Relaxed structures from a DFT study of an N vacancy near the interface of SiO2 on Si3N4

They can include metastable forms and reference structures, such as a clean host or a free molecule. Learned potentials proposed many of the starting structures, and made any amorphous part.

A periodic cell (H22N161O150Si194, charge -2, net moment 1 μB), relaxed in HSE06:
527
Lattice="11.3 11.3 0 -11.3 11.3 0 0.0291 0.0511 25.4063" pbc="T T T"
Si 1.034 7.941 0.027
O -5.005 10.11 0.104
O 6.306 10.146 0.137
Si -4.433 8.597 0.229
Si 6.865 8.623 0.242
Si -8.077 9.692 0.289
Si 3.203 9.716 0.348
O -0.786 10.566 0.333
O 10.493 10.575 0.316
N 1.783 17.751 0.344
O -2.298 5.9 0.359
N 1.788 6.491 0.405
N -0.596 7.862 0.449
O -2.284 17.189 0.351
N -0.585 19.154 0.428
Si -1.676 2.247 0.696
Si -1.651 13.531 0.7
O 5.011 5.921 0.783
N -7.109 8.327 0.794
N 4.208 8.373 0.822
O 4.999 17.188 0.775
O -0.233 2.953 0.942
N 1.678 9.24 0.948
O -0.202 14.232 0.941
N 1.681 20.546 0.864
Si 1.148 2.04 1.061
N -7.514 11.106 1.051
N 3.769 11.141 1.102
Si 1.164 13.306 1.068
Si -5.174 16.086 1.077
Si 6.139 16.075 1.083
N -3.012 3.087 1.295
Si -5.78 10.892 1.251
Si 5.503 10.909 1.28
N -2.981 14.38 1.286
Si 3.482 15.123 1.332
Si 3.462 3.865 1.384
Si -1.294 6.603 1.424
Si -1.291 17.9 1.413
N -5.017 12.325 1.561
N 6.26 12.338 1.608
O 2.541 2.562 1.678
O 2.564 13.831 1.681
N -6.215 14.807 1.7
N 5.091 14.802 1.725
N -4.666 7.926 1.806
N 6.644 7.958 1.822
N -2.024 12.151 1.825
N 9.256 12.16 1.814
Si -0.664 11.106 1.898
Si 10.623 11.125 1.875
N -0.102 5.507 2.008
Si 1.516 6.16 2.044
N -0.099 16.79 2.006
Si 1.518 17.419 1.97
Si -3.519 12.878 2.059
Si 7.769 12.886 2.076
N 0.673 0.879 2.189
N 0.686 12.169 2.223
N 2.712 16.252 2.337
N 2.707 5.008 2.385
N -4.189 5.265 2.433
Si -6.258 8.382 2.351
Si 5.059 8.418 2.384
N -4.175 16.566 2.413
Si 1.31 20.483 2.567
Si 1.31 9.142 2.656
Si -5.785 13.436 2.675
Si 5.516 13.444 2.727
Si -3.269 3.875 2.814
N -6.077 10.018 2.755
N 5.223 10.064 2.795
Si -7.532 10.968 2.842
Si -3.266 15.171 2.8
N -0.31 21.065 2.838
N -2.153 7.093 2.908
N -0.311 9.756 2.878
Si 3.764 11.011 2.898
N -2.142 18.395 2.891
H -1.022 20.351 2.942
Si -3.9 6.906 2.955
H -1.033 9.059 3.017
Si -3.898 18.206 2.952
N 1.474 18.831 3.065
N 1.483 7.508 3.216
N -4.23 13.817 3.385
N 7.07 13.827 3.415
Si -0.324 4.588 3.451
N -8.898 10.151 3.504
N 2.398 10.175 3.53
N -6.972 12.486 3.527
Si -0.33 15.908 3.469
H 3.628 18.169 3.463
H 3.476 7.184 3.565
N 4.308 12.56 3.641
N 0.887 3.424 3.737
N -1.82 3.821 3.739
N -6.885 7.463 3.671
N 4.429 7.497 3.679
N 0.871 14.712 3.743
N -1.818 15.132 3.746
Si 0.71 1.698 3.806
Si 0.707 12.979 3.838
Si 2.399 4.285 3.897
Si 2.373 15.529 3.851
H -1.564 1.883 4.111
H -1.567 13.171 4.122
N -0.834 1.262 4.423
N -0.836 12.557 4.448
Si -1.64 6.69 4.547
Si -1.644 18.014 4.537
N -0.171 5.912 4.635
N -4.471 7.366 4.572
N 6.837 7.372 4.554
N -0.135 17.295 4.641
N -7.71 14.782 4.722
N 2.414 16.96 4.725
Si 1.348 18.217 4.718
N -9.332 12.431 4.832
N 1.961 12.431 4.909
Si -7.759 13.141 4.937
N 2.433 5.582 4.952
Si 1.308 6.801 4.967
N 3.427 14.819 4.994
N -2.868 5.537 5.131
Si -9.381 10.722 5.094
Si 1.901 10.704 5.109
Si 3.522 13.155 5.112
N -2.855 16.853 5.113
Si -6.054 7.199 5.151
Si 5.246 7.192 5.156
H -3.906 13.741 5.244
H 7.415 13.754 5.211
Si -2.256 4.006 5.464
Si -2.293 15.307 5.47
N 0.334 10.393 5.681
N 0.348 21.72 5.665
N -2.034 7.776 5.85
Si -1.028 11.599 5.794
Si 10.295 11.607 5.774
N -2.03 19.086 5.836
Si -3.512 6.845 5.923
Si -3.517 18.15 5.915
N 4.934 5.687 5.988
N -3.247 13.995 5.984
N 8.065 14.002 5.963
Si 3.311 16.288 5.956
N 4.872 16.957 6.009
Si 3.471 4.723 6.122
N 3.073 10.115 6.241
N 1.877 19.009 6.191
N -8.2 10.184 6.258
N -2.396 10.693 6.301
N 8.934 10.673 6.276
H -0.373 4.888 6.351
H 5.532 10.695 6.431
H -0.464 16.299 6.352
N -6.23 8.273 6.532
H -5.743 10.669 6.522
N -7.119 12.861 6.51
N 5.244 8.326 6.565
N -1.123 15.588 6.642
N -1.094 4.244 6.65
Si 3.55 8.483 6.67
N 4.163 12.835 6.693
Si -7.93 8.559 6.783
Si -2.019 9.094 6.903
Si -1.979 20.379 6.903
Si 4.257 11.129 6.988
Si -7.002 11.227 7.013
N -0.564 0.856 7.306
N -0.544 12.149 7.311
N -4.303 6.557 7.394
Si 0.366 10.635 7.386
N 2.29 16.48 7.367
Si -5.473 16.591 7.413
Si 5.793 16.572 7.426
N -4.231 17.858 7.426
Si 0.373 21.952 7.37
N 2.241 5.146 7.463
Si -6.925 14.334 7.49
Si -3.869 13.8 7.597
Si 7.476 13.785 7.554
N 6.067 14.843 7.647
Si 1.703 6.73 7.666
N -3.609 9.161 7.743
N -5.21 14.876 7.679
Si 1.847 18.111 7.726
Si -4.977 8.145 7.841
N 7.766 9.158 7.801
Si -3.368 10.915 7.793
Si 8.007 10.894 7.758
Si 6.403 8.13 7.879
N -0.516 9.27 7.949
N 6.804 12.164 7.915
N -0.511 20.59 7.942
N -4.524 12.216 8.007
N 3.085 7.69 8.134
N 1.643 11.504 8.148
Si 4.681 13.851 8.086
N -9.679 11.516 8.155
Si -1.041 15.092 8.237
N 0.611 3.136 8.32
Si -1.012 3.772 8.254
N 0.6 14.461 8.264
N 3.177 19.013 8.309
Si 0.519 1.484 8.436
Si 0.546 12.797 8.408
N -2.375 2.721 8.513
N -2.354 14.018 8.509
Si 1.964 15.373 8.624
Si 2.018 4.007 8.708
N 4.214 10.856 8.711
N -7.105 11.04 8.743
N 4.899 5.59 8.807
N 4.897 16.846 8.839
N -7.935 14.298 8.93
N 3.274 14.398 8.881
N 0.613 18.27 8.935
N 0.595 6.96 9.003
N -2.381 11.153 9.179
N 8.878 11.182 9.201
Si 5.669 11.676 9.229
Si 0.258 8.606 9.315
Si 0.276 19.929 9.296
Si 4.225 7.036 9.356
N -5.688 8.148 9.447
N 5.56 8.173 9.436
Si 2.601 10.97 9.442
Si -5.674 11.842 9.41
Si 4.298 18.326 9.425
Si -8.711 11.051 9.47
N -1.069 4.842 9.59
Si -1.881 12.758 9.571
Si 9.39 12.78 9.605
N -1.063 16.179 9.567
H -6.103 16.289 9.563
H 5.263 16.286 9.599
N 5.101 13.165 9.705
N 1.718 9.545 9.882
N 1.713 20.878 9.876
N -0.247 1.258 9.985
H -1.979 4.991 9.996
N -0.194 12.578 9.966
H -1.918 16.16 10.103
N 1.68 4.773 10.23
Si 0.254 5.719 10.219
N -4.779 10.603 10.224
N 1.715 16.139 10.157
Si 0.258 17.058 10.184
N 6.461 10.652 10.297
N -6.081 13.017 10.447
Si 3.57 13.603 10.41
Si -7.617 13.572 10.506
Si -3.236 11.167 10.655
Si 8.044 11.186 10.679
N -8.954 12.342 10.699
N 2.418 12.303 10.672
Si 5.843 9.143 10.824
Si -5.415 9.157 10.814
N -0.39 8.715 10.902
N -0.381 19.993 10.879
N 3.786 6.531 10.974
H -2.488 7.067 11.011
N -2.84 12.864 10.965
N 8.414 12.885 10.996
N 3.863 17.805 11.02
H -2.491 18.356 11.024
Si 2.932 16.335 11.34
Si 0.657 0.883 11.367
Si 2.896 5.028 11.386
Si 0.656 12.177 11.368
Si 1.174 9.235 11.475
Si 1.18 20.537 11.462
N 3.673 14.786 11.706
Si -1.314 18.853 11.749
N -0.136 6.27 11.847
Si -1.319 7.558 11.757
N -7.688 14.816 11.782
N -0.121 17.566 11.825
O -4.263 8.736 11.927
O 7.026 8.746 11.909
N -6.82 9.186 11.89
N 4.454 9.187 11.902
N -2.589 10.754 12.229
N 8.698 10.759 12.232
Si 3.742 7.646 12.284
Si -7.527 7.658 12.296
N -10.384 10.685 12.287
N 0.951 10.701 12.28
N 2.028 8.057 12.434
N 2.048 19.334 12.401
Si -2.221 12.468 12.474
Si 9.079 12.473 12.496
N -0.525 1.608 12.604
N -0.514 12.906 12.59
O 2.241 5.487 12.82
O 2.239 16.73 12.77
Si 1.136 6.655 12.946
O -5.674 16.041 12.927
O 5.609 16.044 12.932
Si 1.162 17.933 12.918
Si -3.868 9.945 12.982
Si 7.425 9.939 12.983
N -5.207 11.071 13.028
N 6.08 11.067 13.029
Si 4.529 14.843 13.246
N -1.688 8.177 13.31
Si 4.604 10.245 13.302
Si -6.686 10.26 13.282
Si -6.774 14.85 13.258
N -1.68 19.48 13.303
H -1.166 9.031 13.476
O -8.042 11.12 13.51
O 3.264 11.132 13.529
H -1.131 20.312 13.485
O 5.409 13.55 13.596
N -6.635 7.064 13.737
N 4.67 7.063 13.717
O -3.257 12.949 13.655
O 8.039 12.933 13.685
O -5.898 13.572 13.676
Si -9.604 10.761 13.787
Si 1.7 10.764 13.8
Si -5.287 5.975 13.902
O -3.834 6.75 13.892
Si -4.792 12.463 13.937
Si -5.278 17.271 13.886
O -3.829 18.06 13.873
Si 6.506 12.446 13.952
Si 0.119 1.903 14.131
Si 0.11 13.199 14.124
O 1.181 3.108 14.209
O 1.173 14.405 14.199
O 0.799 6.921 14.524
Si -2.885 7.952 14.506
O 0.839 18.195 14.5
Si -2.88 19.251 14.497
O 3.602 3.775 14.64
N -3.728 9.445 14.637
N 7.566 9.443 14.634
O -10.36 11.894 14.623
O 0.933 11.896 14.623
O 3.595 15.041 14.607
O 1.499 9.465 14.71
O 1.498 20.749 14.684
N 4.846 9.547 14.885
N -6.449 9.56 14.876
O -1.039 2.177 15.207
Si -6.778 7.936 15.221
Si 4.517 7.916 15.209
O -1.049 13.47 15.196
O -5.109 5.174 15.314
O -5.085 16.482 15.303
Si 2.25 3.315 15.42
Si 2.24 14.604 15.412
Si 1.532 19.336 15.438
Si 1.525 8.043 15.454
O -4.883 11.837 15.456
O 6.385 11.829 15.465
Si -5.011 10.205 15.602
Si 6.282 10.189 15.612
O 3.046 7.631 15.791
O 3.052 18.945 15.806
O -2.182 19.069 15.943
O -2.185 7.766 15.952
O 2.422 13.194 16.249
O -5.679 7.408 16.323
O 5.618 7.404 16.316
O -8.877 13.198 16.257
O 1.526 4.38 16.467
O 1.529 15.678 16.454
Si -4.976 5.983 16.7
Si -4.97 17.281 16.692
Si -1.046 1.994 16.8
O -0.811 5.792 16.837
Si -1.057 13.295 16.791
O -0.802 17.101 16.828
O 0.846 8.242 16.901
O 0.832 19.541 16.874
Si -2.008 6.798 17.226
O -5.148 9.974 17.221
O 6.163 9.963 17.229
O -2.541 12.849 17.168
O 8.766 12.844 17.167
Si -2.005 18.103 17.22
O 0.095 0.967 17.276
O -3.487 6.116 17.331
O 0.091 12.277 17.273
O -3.483 17.422 17.327
Si 0.208 4.672 17.402
Si -9.599 12.206 17.368
Si 1.695 12.208 17.368
Si 0.208 15.973 17.39
O -0.714 3.367 17.546
O -9.325 10.581 17.487
O 1.969 10.587 17.494
O -0.722 14.674 17.522
O -5.82 16.423 17.724
O 5.478 16.426 17.737
Si 1.226 9.263 18.11
Si 1.226 20.554 18.088
O -6.609 14.099 18.393
O 4.698 14.088 18.374
Si -3.322 13.086 18.548
Si 7.985 13.084 18.547
O -1.643 7.518 18.648
Si -5.459 10.77 18.599
Si 5.848 10.766 18.605
O -4.016 14.549 18.596
O 7.288 14.546 18.586
O -1.642 18.82 18.642
O -0.204 9.701 18.739
O -4.456 11.998 18.706
O 6.849 11.996 18.703
O -9.027 12.869 18.736
O 2.278 12.874 18.729
Si -5.488 15.219 18.729
Si 5.814 15.209 18.725
O -0.198 20.996 18.73
O -6.909 11.469 18.763
O 4.395 11.46 18.753
O 0.589 5.105 18.898
O 0.589 16.387 18.89
Si -7.466 12.945 19.139
Si 3.842 12.938 19.126
O 2.101 8.427 19.219
O 2.098 19.694 19.183
Si -1.321 8.844 19.541
Si -1.317 20.146 19.535
O -2.25 12.791 19.712
O 9.055 12.793 19.713
O -2.738 9.576 19.771
O 8.568 9.58 19.772
O -5.261 9.832 19.914
O 6.046 9.836 19.924
O 3.836 6.585 20.214
O 5.747 15.916 20.167
O -5.548 15.952 20.16
O 3.834 17.848 20.197
Si 0.738 4.977 20.496
Si 2.503 7.483 20.495
Si 0.739 16.255 20.488
Si 2.503 18.756 20.462
O 1.844 3.82 20.723
O -7.383 13.409 20.683
O 3.931 13.399 20.67
O 1.845 15.098 20.71
Si -3.934 9.832 20.847
O 1.312 6.446 20.921
Si 7.377 9.839 20.854
O 1.313 17.725 20.908
O -0.696 20.036 21.042
Si 4.844 5.628 21.072
O -0.704 8.737 21.051
Si 4.839 16.9 21.069
Si -2.334 12.276 21.242
Si 8.979 12.282 21.245
O -0.647 4.55 21.279
O -0.641 15.824 21.278
Si 3.136 3.254 21.512
O -3.639 11.313 21.491
O 7.672 11.321 21.494
Si 3.133 14.529 21.503
O -1.067 11.346 21.608
O 10.243 11.348 21.608
O 2.873 19.731 21.709
O 2.864 8.447 21.756
O 4.005 4.55 21.944
O 3.996 15.826 21.948
O -2.321 2.399 22.032
O -5.507 6.522 21.961
O 5.793 6.544 21.973
O -4.039 8.694 21.994
O 7.273 8.706 22.006
O -2.336 13.691 22.033
Si -0.472 9.943 22.143
Si -0.461 21.24 22.134
O 1.104 10.247 22.376
O 1.119 21.537 22.357
Si -1.249 3.553 22.454
Si -1.256 14.837 22.455
O 2.656 13.746 22.806
O -8.63 13.794 22.83
Si -4.49 7.384 22.863
Si 6.81 7.402 22.88
O 0.003 2.701 22.982
Si 2.167 9.197 23
O -0.014 13.969 22.994
Si 2.182 20.475 22.957
O -3.211 6.467 23.263
O -3.217 17.777 23.276
O -1.181 9.453 23.501
O -1.164 20.744 23.492
Si 1.411 2.97 23.694
O -1.969 4.326 23.682
Si 1.406 14.222 23.683
O -1.974 15.625 23.672
O 1.45 15.899 23.741
O 1.443 4.645 23.771
O 1.252 8.152 23.836
O 1.268 19.42 23.786
O 3.65 6.556 24.035
O -8.078 9.789 24.043
O 3.669 17.814 24.002
O 3.185 9.829 24.099
Si -2.966 5.356 24.435
N -5.19 7.753 24.378
N 6.103 7.789 24.388
Si -2.97 16.652 24.434
Si 2.515 5.526 24.637
Si 2.53 16.783 24.586
H -1.737 13.105 24.73
H 9.532 13.126 24.725
O 1.49 1.903 24.905
O 1.508 13.17 24.909
O -4.372 4.748 25.013
O -4.375 16.049 25.012
Si -6.593 7.13 25.123
Si 4.701 7.168 25.145
Si -1.344 9.255 25.096
Si -1.343 20.554 25.086
O 3.32 4.26 25.235
O 3.339 15.514 25.188
O -2.866 8.873 25.333
O 8.435 8.877 25.327
Si 1.069 19.272 25.381
